Relaxed structures from a DFT study of SiCl2N(CH3)2 adsorbed on Si/Ti-terminated C54-TiSi2(131) (axes a < b < c)

They can include metastable forms and reference structures, such as a clean host or a free molecule. Learned potentials proposed many of the starting structures, and made any amorphous part.

A slab (C2Cl2H6NSi49Ti24), relaxed in rev-vdW-DF2 with the first 36 atoms held:
84
Lattice="11.2998 0 0 -0.3276 9.7828 0 0 0 25" pbc="T T F"
Ti 2.534 0.134 6.02
Si -0.004 1.211 6
Si 8.731 2.317 6.04
Ti 6.192 3.394 6.02
Si 3.653 4.472 6
Si 1.088 5.578 6.04
Ti 9.849 6.655 6.02
Si 7.311 7.733 6
Si 4.746 8.839 6.04
Si 6.667 0.95 6.575
Si 4.103 2.057 6.615
Ti 1.564 3.134 6.596
Si 10.325 4.211 6.575
Si 7.76 5.317 6.615
Ti 5.221 6.395 6.596
Si 2.682 7.472 6.575
Si 0.117 8.578 6.615
Ti 8.879 9.656 6.596
Si 4.083 0.167 8.302
Si 1.518 1.274 8.342
Ti 10.279 2.351 8.322
Si 7.74 3.428 8.302
Si 5.175 4.535 8.342
Ti 2.636 5.612 8.322
Si 0.098 6.689 8.302
Si 8.832 7.796 8.342
Ti 6.294 8.873 8.322
Si 8.189 1.013 8.918
Ti 5.651 2.09 8.898
Si 3.112 3.168 8.878
Si 0.547 4.274 8.918
Ti 9.308 5.351 8.898
Si 6.769 6.428 8.878
Si 4.204 7.535 8.918
Ti 1.666 8.612 8.898
Si 10.427 9.69 8.878
Ti 3.043 1.332 10.646
Si 0.517 2.389 10.621
Si 4.167 5.652 10.615
Si 5.622 0.239 10.676
Si 9.252 3.51 10.68
Ti 6.704 4.587 10.676
Si 1.604 6.786 10.693
Ti 10.365 7.857 10.689
Si 7.836 8.909 10.658
Ti 9.753 1.035 11.183
Si 7.217 2.134 11.21
Si 4.608 3.271 11.249
Ti 2.08 4.305 11.18
Si 10.882 5.407 11.179
Ti 5.754 7.533 11.202
Si 3.232 8.672 11.192
Si 0.963 0.006 11.303
Si 8.272 6.51 11.28
Si 4.627 1.315 12.755
Ti 10.782 3.535 12.883
Si 8.323 4.512 12.91
Ti 3.14 6.786 12.88
Si 0.698 7.831 12.934
Ti 7.058 0.303 13.014
Si 1.967 2.473 12.953
Si 5.615 5.711 12.994
Si 9.305 9.02 12.998
Si 3.555 4.307 13.425
Ti 9.859 6.524 13.439
Si 7.332 7.523 13.434
Si 4.735 8.595 13.434
Si -0.031 1.053 13.517
Si 8.802 2.053 13.476
Si 1.096 5.363 13.525
Ti 2.603 0.029 13.566
Ti 6.176 3.232 13.558
Si 6.016 0.935 15.31
N 5.995 2.758 15.719
Cl 3.717 0.523 15.773
H 8.124 2.672 16.01
H 3.907 3.148 15.977
H 7.374 4.27 16.305
C 7.244 3.182 16.422
C 4.859 3.348 16.478
H 5.004 4.438 16.537
Cl 6.718 0.078 17.116
H 4.828 2.936 17.501
H 7.171 2.938 17.494

A slab (C2Cl2H6NSi49Ti24), relaxed in rev-vdW-DF2 with the first 36 atoms held:
84
Lattice="11.2998 0 0 -0.3276 9.7828 0 0 0 25" pbc="T T F"
Ti 2.534 0.134 6.02
Si -0.004 1.211 6
Si 8.731 2.317 6.04
Ti 6.192 3.394 6.02
Si 3.653 4.472 6
Si 1.088 5.578 6.04
Ti 9.849 6.655 6.02
Si 7.311 7.733 6
Si 4.746 8.839 6.04
Si 6.667 0.95 6.575
Si 4.103 2.057 6.615
Ti 1.564 3.134 6.596
Si 10.325 4.211 6.575
Si 7.76 5.317 6.615
Ti 5.221 6.395 6.596
Si 2.682 7.472 6.575
Si 0.117 8.578 6.615
Ti 8.879 9.656 6.596
Si 4.083 0.167 8.302
Si 1.518 1.274 8.342
Ti 10.279 2.351 8.322
Si 7.74 3.428 8.302
Si 5.175 4.535 8.342
Ti 2.636 5.612 8.322
Si 0.098 6.689 8.302
Si 8.832 7.796 8.342
Ti 6.294 8.873 8.322
Si 8.189 1.013 8.918
Ti 5.651 2.09 8.898
Si 3.112 3.168 8.878
Si 0.547 4.274 8.918
Ti 9.308 5.351 8.898
Si 6.769 6.428 8.878
Si 4.204 7.535 8.918
Ti 1.666 8.612 8.898
Si 10.427 9.69 8.878
Si 5.638 0.206 10.597
Si 0.481 2.396 10.574
Ti 10.358 7.846 10.64
Si 7.858 8.893 10.591
Ti 3.049 1.326 10.696
Si 9.232 3.525 10.689
Ti 6.694 4.594 10.674
Si 4.168 5.652 10.651
Si 1.64 6.778 10.694
Ti 9.726 1.039 11.203
Si 7.224 2.14 11.179
Ti 2.082 4.285 11.232
Si 10.887 5.412 11.173
Ti 5.774 7.553 11.175
Si 0.937 0.017 11.266
Si 4.609 3.243 11.341
Si 8.271 6.513 11.262
Si 3.24 8.677 11.261
Ti 7.198 0.226 12.831
Si 4.811 1.12 12.844
Si 0.587 7.848 12.793
Si 1.766 2.4 12.909
Ti 10.744 3.531 12.868
Si 8.303 4.529 12.894
Si 5.618 5.768 13.028
Si 9.328 8.967 12.965
Ti 3.091 6.924 13.068
Ti 9.84 6.507 13.445
Si 8.714 2.086 13.505
Si 3.536 4.494 13.475
Si 0.997 5.397 13.486
Si 7.327 7.52 13.487
Si 11.126 1.061 13.573
Ti 6.165 3.236 13.62
Si 4.987 8.503 13.563
Ti 2.575 0.006 13.675
Si 3.63 2.354 14.439
Cl 2.229 7.978 15.305
N 3.191 1.325 15.8
Cl 6.208 3.453 15.899
H 5.122 0.465 16.003
H 1.266 2.201 16.015
C 4.252 0.718 16.624
C 2.019 1.68 16.622
H 1.569 0.761 17.032
H 3.543 9.58 17.088
H 4.576 1.42 17.41
H 2.319 2.334 17.459

A slab (C2Cl2H6NSi49Ti24), relaxed in rev-vdW-DF2 with the first 36 atoms held:
84
Lattice="11.2998 0 0 -0.3276 9.7828 0 0 0 25" pbc="T T F"
Ti 2.534 0.134 6.02
Si -0.004 1.211 6
Si 8.731 2.317 6.04
Ti 6.192 3.394 6.02
Si 3.653 4.472 6
Si 1.088 5.578 6.04
Ti 9.849 6.655 6.02
Si 7.311 7.733 6
Si 4.746 8.839 6.04
Si 6.667 0.95 6.575
Si 4.103 2.057 6.615
Ti 1.564 3.134 6.596
Si 10.325 4.211 6.575
Si 7.76 5.317 6.615
Ti 5.221 6.395 6.596
Si 2.682 7.472 6.575
Si 0.117 8.578 6.615
Ti 8.879 9.656 6.596
Si 4.083 0.167 8.302
Si 1.518 1.274 8.342
Ti 10.279 2.351 8.322
Si 7.74 3.428 8.302
Si 5.175 4.535 8.342
Ti 2.636 5.612 8.322
Si 0.098 6.689 8.302
Si 8.832 7.796 8.342
Ti 6.294 8.873 8.322
Si 8.189 1.013 8.918
Ti 5.651 2.09 8.898
Si 3.112 3.168 8.878
Si 0.547 4.274 8.918
Ti 9.308 5.351 8.898
Si 6.769 6.428 8.878
Si 4.204 7.535 8.918
Ti 1.666 8.612 8.898
Si 10.427 9.69 8.878
Si 5.629 0.232 10.634
Si 0.493 2.397 10.605
Si 4.172 5.649 10.616
Si 7.847 8.896 10.605
Ti 3.049 1.338 10.73
Si 9.244 3.524 10.688
Ti 6.704 4.592 10.667
Si 1.613 6.788 10.693
Ti 10.364 7.855 10.67
Ti 9.72 1.04 11.19
Si 7.218 2.146 11.178
Ti 2.085 4.298 11.244
Si 10.881 5.415 11.176
Ti 5.762 7.551 11.183
Si 3.25 8.674 11.206
Si 0.937 0.013 11.289
Si 4.624 3.256 11.33
Si 8.272 6.516 11.274
Ti 7.166 0.247 12.842
Si 4.747 1.191 12.89
Si 1.831 2.407 12.931
Ti 10.768 3.555 12.886
Si 8.318 4.535 12.915
Ti 3.14 6.849 12.92
Si 0.661 7.832 12.865
Si 5.648 5.741 13.001
Si 9.321 8.983 12.976
Si 3.584 4.427 13.434
Si 11.124 1.083 13.54
Si 8.738 2.096 13.5
Si 1.041 5.424 13.511
Ti 9.858 6.519 13.456
Si 7.296 7.549 13.489
Si 4.891 8.53 13.543
Ti 2.566 0.038 13.617
Ti 6.211 3.212 13.567
Si 3.751 2.522 14.802
N 5.431 2.735 15.567
H 5.772 0.635 15.689
Cl 2.164 9.177 15.791
H 5.188 4.824 15.946
C 5.924 1.54 16.294
C 5.619 3.933 16.423
H 7.001 1.645 16.499
Cl 2.536 2.787 16.527
H 6.697 4.099 16.592
H 5.379 1.425 17.247
H 5.126 3.79 17.399

A slab (C2Cl2H6NSi49Ti24), relaxed in rev-vdW-DF2 with the first 36 atoms held:
84
Lattice="11.2998 0 0 -0.3276 9.7828 0 0 0 25" pbc="T T F"
Ti 2.534 0.134 6.02
Si -0.004 1.211 6
Si 8.731 2.317 6.04
Ti 6.192 3.394 6.02
Si 3.653 4.472 6
Si 1.088 5.578 6.04
Ti 9.849 6.655 6.02
Si 7.311 7.733 6
Si 4.746 8.839 6.04
Si 6.667 0.95 6.575
Si 4.103 2.057 6.615
Ti 1.564 3.134 6.596
Si 10.325 4.211 6.575
Si 7.76 5.317 6.615
Ti 5.221 6.395 6.596
Si 2.682 7.472 6.575
Si 0.117 8.578 6.615
Ti 8.879 9.656 6.596
Si 4.083 0.167 8.302
Si 1.518 1.274 8.342
Ti 10.279 2.351 8.322
Si 7.74 3.428 8.302
Si 5.175 4.535 8.342
Ti 2.636 5.612 8.322
Si 0.098 6.689 8.302
Si 8.832 7.796 8.342
Ti 6.294 8.873 8.322
Si 8.189 1.013 8.918
Ti 5.651 2.09 8.898
Si 3.112 3.168 8.878
Si 0.547 4.274 8.918
Ti 9.308 5.351 8.898
Si 6.769 6.428 8.878
Si 4.204 7.535 8.918
Ti 1.666 8.612 8.898
Si 10.427 9.69 8.878
Ti 3.039 1.332 10.634
Si 0.517 2.393 10.62
Si 4.171 5.66 10.608
Si 5.618 0.233 10.662
Si 9.252 3.509 10.68
Ti 6.711 4.573 10.668
Si 1.594 6.788 10.692
Ti 10.362 7.859 10.693
Si 7.837 8.907 10.65
Ti 9.755 1.037 11.188
Si 7.233 2.124 11.225
Si 4.604 3.28 11.241
Ti 2.084 4.312 11.18
Si 10.882 5.406 11.181
Ti 5.751 7.548 11.231
Si 3.217 8.677 11.193
Si 0.959 0.01 11.304
Si 8.271 6.502 11.268
Si 4.604 1.34 12.719
Si 1.954 2.464 12.94
Ti 10.773 3.526 12.883
Si 8.323 4.495 12.902
Ti 3.13 6.766 12.867
Ti 7.058 0.277 12.994
Si 5.591 5.668 12.963
Si 0.697 7.838 12.952
Si 9.289 9.029 13.016
Ti 9.855 6.52 13.434
Si 7.354 7.468 13.417
Si 4.748 8.522 13.438
Si -0.031 1.046 13.533
Si 8.797 2.023 13.522
Si 3.52 4.305 13.462
Si 1.08 5.362 13.518
Ti 2.632 0.038 13.59
Ti 6.195 3.194 13.634
Si 5.483 0.506 15.095
N 3.657 0.477 15.54
H 3.474 2.6 15.685
Cl 6.193 3.603 15.876
H 3.312 8.156 15.959
C 3.204 1.705 16.255
H 2.108 1.675 16.368
H 1.81 9.04 16.393
C 2.914 9.092 16.372
Cl 6.344 0.113 16.985
H 3.668 1.756 17.254
H 3.272 9.204 17.408
